Relaxed structures from a DFT study of the aqueous equilibrium [B(OH)3] + C6H6O2 ⇌ [B(C6H5O2)(OH)2] + H2O; ligand, in any protonation state: catecholate

They can include metastable forms and fragments. Learned potentials proposed many of the starting structures.

A dissolved species (1 B, 6 C, 7 H and 4 O atoms, singlet), relaxed in B3LYP-D4 in a continuum of water:
18
pbc="F F F"
B -0.087 1.201 -2.176
O -0.875 0.752 -1.129
C -0.39 -0.026 -0.097
C -0.038 -1.363 -0.284
C 0.416 -2.12 0.801
C 0.509 -1.533 2.067
C 0.151 -0.195 2.256
C -0.3 0.567 1.175
O -0.647 1.869 1.367
H -0.129 -1.798 -1.282
H 0.692 -3.167 0.654
H 0.861 -2.119 2.919
H 0.218 0.275 3.241
O 1.256 0.984 -2.27
O -0.678 1.916 -3.177
H -0.966 2.248 0.53
H 1.641 0.473 -1.542
H -1.632 2.034 -3.053

A dissolved species (1 B, 6 C, 5 H and 3 O atoms, singlet), relaxed in B3LYP-D4 in a continuum of water:
15
pbc="F F F"
B 0.103 -2.302 0.523
O -0.211 -1.822 -0.748
C -0.167 -0.447 -0.639
C -0.399 0.509 -1.614
C -0.281 1.852 -1.215
C 0.053 2.198 0.101
C 0.286 1.216 1.081
C 0.167 -0.102 0.674
O 0.34 -1.256 1.414
H -0.658 0.229 -2.636
H -0.455 2.641 -1.95
H 0.135 3.252 0.376
H 0.547 1.474 2.109
O 0.155 -3.617 0.802
H 0.383 -3.824 1.722

A dissolved species (1 B, 6 C, 7 H and 4 O atoms, singlet), relaxed in B3LYP-D4 in a continuum of water:
18
pbc="F F F"
B -0.395 -2.013 1.333
O -0.628 -0.648 1.352
C -0.326 0.18 0.292
C -1.071 0.171 -0.888
C -0.747 1.056 -1.922
C 0.317 1.95 -1.762
C 1.059 1.966 -0.577
C 0.742 1.079 0.456
O 1.471 1.098 1.606
H -1.902 -0.532 -0.982
H -1.329 1.046 -2.846
H 0.573 2.646 -2.564
H 1.89 2.661 -0.44
O -0.787 -2.681 2.457
O 0.192 -2.674 0.294
H -0.603 -3.632 2.423
H 0.434 -2.12 -0.464
H 1.109 0.446 2.23

A dissolved species (1 B, 6 C, 7 H and 4 O atoms, singlet), relaxed in B3LYP-D4 in a continuum of water:
18
pbc="F F F"
B 0.803 2.135 -0.879
O 1.958 -0.729 -0.314
C 0.679 -0.875 0.135
C 0.065 -2.121 0.297
C -1.251 -2.203 0.763
C -1.963 -1.039 1.071
C -1.352 0.209 0.91
C -0.041 0.293 0.445
O 0.579 1.519 0.335
H 0.632 -3.024 0.054
H -1.717 -3.183 0.885
H -2.99 -1.099 1.436
H -1.883 1.134 1.145
O 0.316 1.576 -2.024
O 1.5 3.31 -0.907
H 1.793 3.607 -0.032
H 0.521 2.089 -2.821
H 2.35 -1.597 -0.501

A dissolved species with 12 outer waters (1 B, 6 C, 31 H and 16 O atoms, singlet), relaxed in B3LYP-D4 in a continuum of water:
54
pbc="F F F"
B -1.783 1.531 0.897
O 0.723 -1.006 1.16
C -0.479 -1.578 1.44
C -0.696 -2.958 1.394
C -1.961 -3.477 1.694
C -3.008 -2.621 2.047
C -2.793 -1.239 2.092
C -1.538 -0.717 1.782
O -1.281 0.632 1.827
H 0.132 -3.617 1.12
H -2.121 -4.557 1.655
H -3.994 -3.024 2.288
H -3.596 -0.552 2.365
O -2.682 1.111 -0.039
O -1.371 2.828 0.955
H -0.598 2.982 1.551
H -2.919 1.804 -0.72
H 1.456 -1.664 0.991
O -0.577 -0.122 -2.855
H 0.039 -0.786 -3.251
H -1.285 -0.635 -2.393
O 1.096 0.819 -0.909
H 0.437 0.559 -1.6
H 0.878 0.263 -0.131
O 2.059 3.268 -0.264
H 1.667 2.408 -0.564
H 1.637 3.945 -0.814
O 2.965 -2.316 0.694
H 3.151 -3.225 0.974
H 3.538 -1.723 1.25
O -2.614 -1.29 -1.436
H -2.693 -0.507 -0.846
H -2.319 -2.007 -0.855
O -3.299 2.855 -1.946
H -2.683 2.645 -2.696
H -3.086 3.765 -1.689
O 1.354 -1.858 -3.776
H 1.13 -2.793 -3.652
H 2.01 -1.651 -3.061
O 1.016 3.211 2.228
H 1.2 4.008 2.747
H 1.464 3.343 1.349
O 4.286 -0.412 2.093
H 3.511 0.075 2.474
H 4.821 -0.679 2.856
O -1.583 2.144 -3.938
H -2.034 1.944 -4.772
H -1.207 1.28 -3.629
O 1.963 0.703 3.01
H 1.42 0.141 2.418
H 1.686 1.622 2.792
O 3.04 -1.001 -1.794
H 2.439 -0.278 -1.499
H 3.083 -1.591 -1.012

A dissolved species with 12 outer waters (1 B, 6 C, 29 H and 15 O atoms, singlet), relaxed in B3LYP-D4 in a continuum of water:
51
pbc="F F F"
B -0.157 1.591 0.034
O -0.175 1.821 -1.348
C 0.313 3.101 -1.523
C 0.503 3.802 -2.701
C 1.023 5.103 -2.578
C 1.329 5.652 -1.326
C 1.132 4.927 -0.137
C 0.621 3.648 -0.275
O 0.333 2.72 0.707
H 0.26 3.363 -3.67
H 1.19 5.695 -3.481
H 1.731 6.667 -1.268
H 1.368 5.345 0.843
O -0.559 0.446 0.589
H -0.444 0.365 1.595
O 3.486 -3.054 3.03
H 2.558 -2.779 2.836
H 4.036 -2.402 2.572
O -1.233 -0.905 -5.052
H -2.092 -0.557 -4.769
H -0.57 -0.494 -4.439
O -0.18 0.159 3.135
H -1.015 -0.08 3.613
H 0.113 1.045 3.453
O 1.042 -2.639 -2.449
H 1.88 -3.12 -2.521
H 0.423 -3.057 -3.104
O 0.737 -0.023 -3.368
H 0.936 -0.898 -2.966
H 0.417 0.538 -2.637
O -0.156 -2.259 -0.022
H 0.303 -2.433 -0.879
H -0.304 -1.291 0.014
O -1.698 -3.294 3.347
H -0.758 -3.066 3.167
H -2.078 -3.406 2.443
O -0.76 -3.501 -4.286
H -1.552 -3.88 -3.876
H -1.033 -2.599 -4.594
O 0.86 -2.367 2.559
H 0.654 -1.442 2.82
H 0.617 -2.405 1.604
O -2.481 -3.525 0.679
H -3.224 -2.957 0.426
H -1.675 -3.061 0.338
O -2.467 -0.829 4.232
H -2.255 -1.761 3.96
H -2.509 -0.851 5.2
O 0.744 2.719 3.528
H 0.145 3.337 3.973
H 0.62 2.892 2.573
